Relaxed structures: KGaGeS4

In KGaGeS4, a fraction x of the S atoms was replaced by Se. Every composition used one cell of 7 atoms with 4 of these sites, and the atoms and the lattice relaxed.

KGaGeS4 (I-4), relaxed in optB88-vdW (VASP):
{"group": "I-4", "cell": {"a": 6.608, "c": 8.272}, "sites": [["Ga", "2d", 0, 0.5, 0.75], ["Ge", "2b", 0, 0, 0.5], ["K", "2a", 0, 0, 0], ["S", "8g", 0.1783, 0.7775, 0.6512]]}

KGaGeS4 (I-4), relaxed in HISS (our DFT code):
{"group": "I-4", "cell": {"a": 6.554, "c": 8.407}, "sites": [["Ga", "2d", 0, 0.5, 0.75], ["Ge", "2b", 0, 0, 0.5], ["K", "2a", 0, 0, 0], ["S", "8g", 0.1671, 0.7743, 0.6449]]}

KGaGeS4 (I-4), relaxed in PBEsol+D3(BJ) (SIESTA):
{"group": "I-4", "cell": {"a": 6.49, "c": 8.023}, "sites": [["Ga", "2d", 0, 0.5, 0.75], ["Ge", "2b", 0, 0, 0.5], ["K", "2a", 0, 0, 0], ["S", "8g", 0.1864, 0.7813, 0.6557]]}

KGaGeSeS3 (P1), relaxed in r2SCAN (our DFT code):
7
Lattice="3.3378 -3.4601 4.2683 -3.3309 3.3626 4.1871 -3.2698 -3.2949 -4.1924" pbc="T T T"
S -1.8 -2.217 -1.224
Ge -3.291 -3.307 0.025
K -6.546 0.03 -0.025
S -4.429 -1.835 1.253
Ga -3.323 -0.019 2.13
S -1.513 -1.137 3.005
Se 1.211 -1.565 5.502

KGaGeSeS3 (P1), relaxed in PBEsol (our DFT code):
7
Lattice="3.3166 -3.4382 4.2216 -3.3199 3.3516 4.1575 -3.2474 -3.2826 -4.1546" pbc="T T T"
S -1.793 -2.188 -1.238
Ge -3.27 -3.289 0.025
K -6.524 0.03 -0.015
S -4.428 -1.826 1.253
Ga -3.308 -0.016 2.114
S -1.504 -1.155 2.966
Se 1.225 -1.54 5.478

KGaGeSeS3 (P1), relaxed in optB88-vdW (VASP):
7
Lattice="3.3504 -3.4656 4.2363 -3.3359 3.3811 4.1605 -3.2677 -3.2991 -4.1713" pbc="T T T"
S -1.812 -2.159 -1.269
Ge -3.286 -3.302 0.019
K -6.552 0.033 -0.021
S -4.483 -1.848 1.279
Ga -3.324 -0.009 2.11
S -1.498 -1.184 2.95
Se 1.287 -1.539 5.493

KGaGeSeS3 (P1), relaxed in HSE06 (our DFT code):
7
Lattice="3.3297 -3.4594 4.3401 -3.3287 3.3556 4.2569 -3.2698 -3.2957 -4.2578" pbc="T T T"
S -1.8 -2.236 -1.224
Ge -3.293 -3.314 0.031
K -6.545 0.026 -0.031
S -4.417 -1.833 1.259
Ga -3.323 -0.027 2.169
S -1.516 -1.131 3.069
Se 1.189 -1.568 5.595

KGaGeSeS3 (P1), relaxed in HISS (our DFT code):
7
Lattice="3.3039 -3.4335 4.3089 -3.3039 3.3319 4.2284 -3.2451 -3.273 -4.2284" pbc="T T T"
S -1.786 -2.224 -1.212
Ge -3.268 -3.29 0.032
K -6.495 0.025 -0.032
S -4.381 -1.818 1.246
Ga -3.299 -0.026 2.155
S -1.507 -1.119 3.052
Se 1.178 -1.558 5.551

KGaGeSeS3 (P1), relaxed in PBEsol+D3(BJ) (SIESTA):
7
Lattice="3.3023 -3.3972 4.1051 -3.261 3.3398 4.0312 -3.2119 -3.2503 -4.0626" pbc="T T T"
S -1.802 -2.063 -1.299
Ge -3.221 -3.227 -0.004
S -4.437 -1.838 1.276
Ga -3.25 0.003 2.037
S -1.439 -1.198 2.829
K -3.214 3.269 4.027
Se 1.344 -1.47 5.337

KGaGeSe2S2 (C2), relaxed in PBEsol (our DFT code):
{"group": "C2", "cell": {"a": 9.332, "b": 8.474, "c": 6.556, "beta": 132.57}, "sites": [["Ga", "2b", 0, 0.7456, 0.5], ["Ge", "2a", 0, 0.5019, 0], ["K", "2a", 0, 0.0083, 0], ["S", "4c", 0.1668, 0.6489, 0.9381], ["Se", "4c", 0.218, 0.3482, 0.4072]]}

KGaGeSe2S2 (C2), relaxed in optB88-vdW (VASP):
{"group": "C2", "cell": {"a": 9.355, "b": 8.496, "c": 6.591, "beta": 132.29}, "sites": [["Ga", "2b", 0, 0.7464, 0.5], ["Ge", "2a", 0, 0.5018, 0], ["K", "2a", 0, 0.0058, 0], ["S", "4c", 0.1713, 0.6519, 0.9434], ["Se", "4c", 0.2147, 0.3462, 0.4105]]}

KGaGeSe2S2 (C2), relaxed in r2SCAN+D3(BJ) (our DFT code):
{"group": "C2", "cell": {"a": 9.292, "b": 8.418, "c": 6.541, "beta": 132.48}, "sites": [["Ga", "2b", 0, 0.7458, 0.5], ["Ge", "2a", 0, 0.5019, 0], ["K", "2a", 0, 0.0066, 0], ["S", "4c", 0.1672, 0.649, 0.9391], ["Se", "4c", 0.2168, 0.3489, 0.4068]]}

KGaGeSe2S2 (C2), relaxed in HSE06 (our DFT code):
{"group": "C2", "cell": {"a": 9.414, "b": 8.714, "c": 6.584, "beta": 132.76}, "sites": [["Ga", "2b", 0, 0.7451, 0.5], ["Ge", "2a", 0, 0.5015, 0], ["K", "2a", 0, 0.0124, 0], ["S", "4c", 0.1612, 0.6441, 0.9322], ["Se", "4c", 0.2206, 0.3514, 0.4038]]}

KGaGeSe2S2 (C2), relaxed in HISS (our DFT code):
{"group": "C2", "cell": {"a": 9.343, "b": 8.654, "c": 6.534, "beta": 132.74}, "sites": [["Ga", "2b", 0, 0.7451, 0.5], ["Ge", "2a", 0, 0.5014, 0], ["K", "2a", 0, 0.0125, 0], ["S", "4c", 0.1607, 0.6436, 0.9315], ["Se", "4c", 0.2209, 0.3519, 0.4038]]}

KGaGeSe2S2 (C2), relaxed in PBEsol+D3(BJ) (SIESTA):
{"group": "C2", "cell": {"a": 9.153, "b": 8.222, "c": 6.45, "beta": 132.0}, "sites": [["Ga", "2b", 0, 0.7457, 0.5], ["Ge", "2a", 0, 0.5023, 0], ["K", "2a", 0, 0.0038, 0], ["S", "4c", 0.1793, 0.6572, 0.9543], ["Se", "4c", 0.2097, 0.342, 0.4149]]}

KGaGeSe3S (P1), relaxed in PBEsol (our DFT code):
7
Lattice="3.428 -3.4649 4.316 -3.338 3.4692 4.2495 -3.3787 -3.42 -4.3196" pbc="T T T"
S -1.825 -2.256 -1.284
K -0.048 -0.05 -0.052
Ge -3.294 -3.396 -0.043
Se -4.567 -1.865 1.246
Ga -3.367 0.052 2.125
Se -1.461 -1.201 2.963
Se 1.314 -1.506 5.607

KGaGeSe3S (P1), relaxed in optB88-vdW (VASP):
7
Lattice="3.4521 -3.4849 4.3207 -3.3683 3.5108 4.2767 -3.3897 -3.4491 -4.3416" pbc="T T T"
S -1.847 -2.24 -1.337
Ge -3.302 -3.412 -0.049
K -0.065 -0.061 -0.04
Se -4.622 -1.878 1.259
Ga -3.386 0.069 2.132
Se -1.468 -1.239 2.972
Se 1.373 -1.483 5.648

KGaGeSe3S (P1), relaxed in HSE06 (our DFT code):
7
Lattice="3.4491 -3.4785 4.4373 -3.3442 3.4851 4.3594 -3.4102 -3.446 -4.4427" pbc="T T T"
S -1.832 -2.309 -1.282
Ge -3.321 -3.42 -0.049
Se -4.555 -1.87 1.248
Ga -3.383 0.046 2.179
Se -1.468 -1.167 3.072
K -3.389 3.429 4.29
Se 1.286 -1.525 5.723

KGaGeSe3S (P1), relaxed in HISS (our DFT code):
7
Lattice="3.4232 -3.4541 4.407 -3.3194 3.4592 4.3287 -3.3842 -3.4201 -4.4113" pbc="T T T"
S -1.816 -2.296 -1.268
Ge -3.297 -3.395 -0.047
Se -4.52 -1.854 1.235
Ga -3.357 0.046 2.164
Se -1.459 -1.158 3.054
K -3.364 3.404 4.26
Se 1.274 -1.515 5.679

KGaGeSe3S (P1), relaxed in PBEsol+D3(BJ) (SIESTA):
7
Lattice="3.3799 -3.4083 4.1666 -3.307 3.4657 4.1573 -3.3102 -3.397 -4.2128" pbc="T T T"
S -1.835 -2.15 -1.372
Ge -3.218 -3.34 -0.058
K -0.09 -0.066 -0.031
Se -4.575 -1.856 1.239
Ga -3.314 0.081 2.071
Se -1.421 -1.267 2.863
Se 1.413 -1.4 5.512

KGaGeSe4 (I-4), relaxed in PBEsol (our DFT code):
{"group": "I-4", "cell": {"a": 6.887, "c": 8.619}, "sites": [["Ga", "2d", 0, 0.5, 0.75], ["Ge", "2b", 0, 0, 0.5], ["K", "2a", 0, 0, 0], ["Se", "8g", 0.1805, 0.7773, 0.6526]]}

KGaGeSe4 (I-4), relaxed in optB88-vdW (VASP):
{"group": "I-4", "cell": {"a": 6.935, "c": 8.665}, "sites": [["Ga", "2d", 0, 0.5, 0.75], ["Ge", "2b", 0, 0, 0.5], ["K", "2a", 0, 0, 0], ["Se", "8g", 0.1862, 0.7793, 0.6548]]}

KGaGeSe4 (I-4), relaxed in HSE06 (our DFT code):
{"group": "I-4", "cell": {"a": 6.93, "c": 8.854}, "sites": [["Ga", "2d", 0, 0.5, 0.75], ["Ge", "2b", 0, 0, 0.5], ["K", "2a", 0, 0, 0], ["Se", "8g", 0.1746, 0.776, 0.6487]]}

KGaGeSe4 (I-4), relaxed in HISS (our DFT code):
{"group": "I-4", "cell": {"a": 6.878, "c": 8.79}, "sites": [["Ga", "2d", 0, 0.5, 0.75], ["Ge", "2b", 0, 0, 0.5], ["K", "2a", 0, 0, 0], ["Se", "8g", 0.1744, 0.7758, 0.6483]]}

KGaGeSe4 (I-4), relaxed in PBEsol+D3(BJ) (SIESTA):
{"group": "I-4", "cell": {"a": 6.795, "c": 8.393}, "sites": [["Ga", "2d", 0, 0.5, 0.75], ["Ge", "2b", 0, 0, 0.5], ["K", "2a", 0, 0, 0], ["Se", "8g", 0.1954, 0.7832, 0.6595]]}
